Relaxed structures from a DFT study of CHCCH adsorbed on Rh(211)

They can include metastable forms and reference structures, such as a clean host or a free molecule. Learned potentials proposed many of the starting structures, and made any amorphous part.

A slab (C3H2Rh72), relaxed in rev-vdW-DF2 with the first 36 atoms held:
77
Lattice="10.4379 0 0 -2.0876 10.227 0 0 0 25" pbc="T T F"
Rh 9.394 0.852 6
Rh 7.307 2.557 6
Rh 5.219 4.261 6
Rh 3.131 5.966 6
Rh 1.044 7.67 6
Rh -1.044 9.375 6
Rh 3.479 0 6.778
Rh 1.392 1.704 6.778
Rh -0.696 3.409 6.778
Rh 7.654 5.114 6.778
Rh 5.567 6.818 6.778
Rh 3.479 8.523 6.778
Rh 5.915 0.852 7.556
Rh 3.827 2.557 7.556
Rh 1.74 4.261 7.556
Rh -0.348 5.966 7.556
Rh 8.002 7.67 7.556
Rh 5.915 9.375 7.556
Rh 0 0 8.334
Rh 8.35 1.704 8.334
Rh 6.263 3.409 8.334
Rh 4.175 5.114 8.334
Rh 2.088 6.818 8.334
Rh 0 8.523 8.334
Rh 2.436 0.852 9.112
Rh 0.348 2.557 9.112
Rh 8.698 4.261 9.112
Rh 6.611 5.966 9.112
Rh 4.523 7.67 9.112
Rh 2.436 9.375 9.112
Rh 6.959 0 9.89
Rh 4.871 1.704 9.89
Rh 2.783 3.409 9.89
Rh 0.696 5.114 9.89
Rh -1.392 6.818 9.89
Rh 6.959 8.523 9.89
Rh 9.391 0.852 10.639
Rh -1.056 9.362 10.649
Rh 7.29 2.547 10.652
Rh 5.2 4.253 10.666
Rh 3.12 5.953 10.668
Rh 1.032 7.651 10.666
Rh 1.374 1.68 11.397
Rh 9.719 3.388 11.395
Rh 7.63 5.088 11.395
Rh 5.537 6.787 11.408
Rh 3.469 8.503 11.388
Rh 1.374 10.199 11.397
Rh 5.908 0.852 12.173
Rh 3.819 2.563 12.174
Rh 1.73 4.247 12.173
Rh -0.347 5.955 12.181
Rh 7.995 7.664 12.17
Rh 5.918 9.391 12.158
Rh 8.34 1.711 13.028
Rh 6.23 3.416 13.033
Rh -0.018 8.508 13.024
Rh 8.34 10.225 13.03
Rh 2.052 6.838 13.124
Rh 4.144 5.129 13.214
Rh 2.41 0.792 13.694
Rh 0.3 2.497 13.676
Rh 8.657 4.236 13.697
Rh 6.627 5.949 13.705
Rh 2.421 9.414 13.723
Rh 4.612 7.736 13.761
Rh 6.961 0.038 14.414
Rh 4.821 1.676 14.409
Rh 9.014 6.762 14.41
Rh 6.976 8.502 14.415
Rh 2.714 3.275 14.466
Rh 0.604 4.996 14.479
C 3 5.945 14.803
C 3.127 7.335 14.988
C 2.36 4.92 15.55
H 2.736 7.859 15.871
H 2.349 4.916 16.651

A slab (C3H2Rh72), relaxed in rev-vdW-DF2 with the first 36 atoms held:
77
Lattice="10.4379 0 0 -2.0876 10.227 0 0 0 25" pbc="T T F"
Rh 9.394 0.852 6
Rh 7.307 2.557 6
Rh 5.219 4.261 6
Rh 3.131 5.966 6
Rh 1.044 7.67 6
Rh -1.044 9.375 6
Rh 3.479 0 6.778
Rh 1.392 1.704 6.778
Rh -0.696 3.409 6.778
Rh 7.654 5.114 6.778
Rh 5.567 6.818 6.778
Rh 3.479 8.523 6.778
Rh 5.915 0.852 7.556
Rh 3.827 2.557 7.556
Rh 1.74 4.261 7.556
Rh -0.348 5.966 7.556
Rh 8.002 7.67 7.556
Rh 5.915 9.375 7.556
Rh 0 0 8.334
Rh 8.35 1.704 8.334
Rh 6.263 3.409 8.334
Rh 4.175 5.114 8.334
Rh 2.088 6.818 8.334
Rh 0 8.523 8.334
Rh 2.436 0.852 9.112
Rh 0.348 2.557 9.112
Rh 8.698 4.261 9.112
Rh 6.611 5.966 9.112
Rh 4.523 7.67 9.112
Rh 2.436 9.375 9.112
Rh 6.959 0 9.89
Rh 4.871 1.704 9.89
Rh 2.783 3.409 9.89
Rh 0.696 5.114 9.89
Rh -1.392 6.818 9.89
Rh 6.959 8.523 9.89
Rh 1.048 7.651 10.634
Rh -1.049 9.364 10.637
Rh 9.385 0.838 10.653
Rh 7.293 2.549 10.656
Rh 5.211 4.254 10.656
Rh 3.122 5.954 10.653
Rh 1.375 1.68 11.402
Rh 9.72 3.387 11.4
Rh 7.633 5.092 11.398
Rh 5.539 6.802 11.407
Rh 3.454 8.501 11.417
Rh 1.381 10.204 11.407
Rh 5.9 0.835 12.19
Rh 3.814 2.542 12.181
Rh 1.738 4.26 12.172
Rh -0.354 5.962 12.174
Rh 7.988 7.67 12.17
Rh 5.914 9.371 12.189
Rh 10.41 0.033 12.99
Rh 8.331 1.697 13.035
Rh 6.256 3.416 13.049
Rh 2.076 6.806 13.021
Rh -0.02 8.497 12.981
Rh 4.175 5.127 13.051
Rh 0.338 2.562 13.694
Rh 8.677 4.236 13.699
Rh 6.601 5.966 13.696
Rh 4.493 7.679 13.706
Rh 2.418 0.869 13.805
Rh 2.387 9.356 13.861
Rh 4.884 1.73 14.42
Rh 2.748 3.408 14.416
Rh 0.651 5.07 14.412
Rh 4.86 10.182 14.427
Rh 9.022 6.78 14.465
Rh 7.046 8.553 14.488
C -0.362 9.146 14.856
C 0.882 9.683 15.243
C -1.556 8.613 15.433
H 1.167 9.913 16.279
H -1.664 8.633 16.534

A slab (C3H2Rh72), relaxed in rev-vdW-DF2 with the first 36 atoms held:
77
Lattice="10.4379 0 0 -2.0876 10.227 0 0 0 25" pbc="T T F"
Rh 9.394 0.852 6
Rh 7.307 2.557 6
Rh 5.219 4.261 6
Rh 3.131 5.966 6
Rh 1.044 7.67 6
Rh -1.044 9.375 6
Rh 3.479 0 6.778
Rh 1.392 1.704 6.778
Rh -0.696 3.409 6.778
Rh 7.654 5.114 6.778
Rh 5.567 6.818 6.778
Rh 3.479 8.523 6.778
Rh 5.915 0.852 7.556
Rh 3.827 2.557 7.556
Rh 1.74 4.261 7.556
Rh -0.348 5.966 7.556
Rh 8.002 7.67 7.556
Rh 5.915 9.375 7.556
Rh 0 0 8.334
Rh 8.35 1.704 8.334
Rh 6.263 3.409 8.334
Rh 4.175 5.114 8.334
Rh 2.088 6.818 8.334
Rh 0 8.523 8.334
Rh 2.436 0.852 9.112
Rh 0.348 2.557 9.112
Rh 8.698 4.261 9.112
Rh 6.611 5.966 9.112
Rh 4.523 7.67 9.112
Rh 2.436 9.375 9.112
Rh 6.959 0 9.89
Rh 4.871 1.704 9.89
Rh 2.783 3.409 9.89
Rh 0.696 5.114 9.89
Rh -1.392 6.818 9.89
Rh 6.959 8.523 9.89
Rh 9.405 0.833 10.622
Rh 7.294 2.545 10.643
Rh 5.211 4.242 10.671
Rh 3.124 5.959 10.654
Rh 1.038 7.664 10.652
Rh -1.054 9.36 10.651
Rh 1.369 1.688 11.415
Rh 9.733 3.388 11.397
Rh 7.63 5.076 11.419
Rh 5.548 6.796 11.401
Rh 3.459 8.5 11.396
Rh 1.36 10.208 11.411
Rh 5.897 0.845 12.168
Rh 3.82 2.553 12.187
Rh 1.729 4.249 12.182
Rh -0.351 5.959 12.176
Rh 8.001 7.664 12.172
Rh 5.909 9.377 12.17
Rh 8.335 1.673 12.946
Rh 4.169 5.121 13.045
Rh 2.088 6.821 13.041
Rh -0.001 8.532 13.035
Rh 8.331 10.216 13.012
Rh 6.247 3.448 13.177
Rh 2.377 0.852 13.708
Rh 6.604 5.996 13.708
Rh 4.506 7.687 13.703
Rh 2.423 9.362 13.704
Rh 8.739 4.314 13.784
Rh 0.284 2.524 13.87
Rh 4.838 1.638 14.435
Rh 2.742 3.366 14.421
Rh 0.731 5.138 14.422
Rh 9.023 6.834 14.42
Rh 6.922 8.494 14.414
Rh 4.851 10.198 14.443
C 7.909 2.356 14.774
C 6.537 2.532 15.127
C 9.173 2.834 15.206
H 6.324 3.059 16.075
H 9.432 3.039 16.255
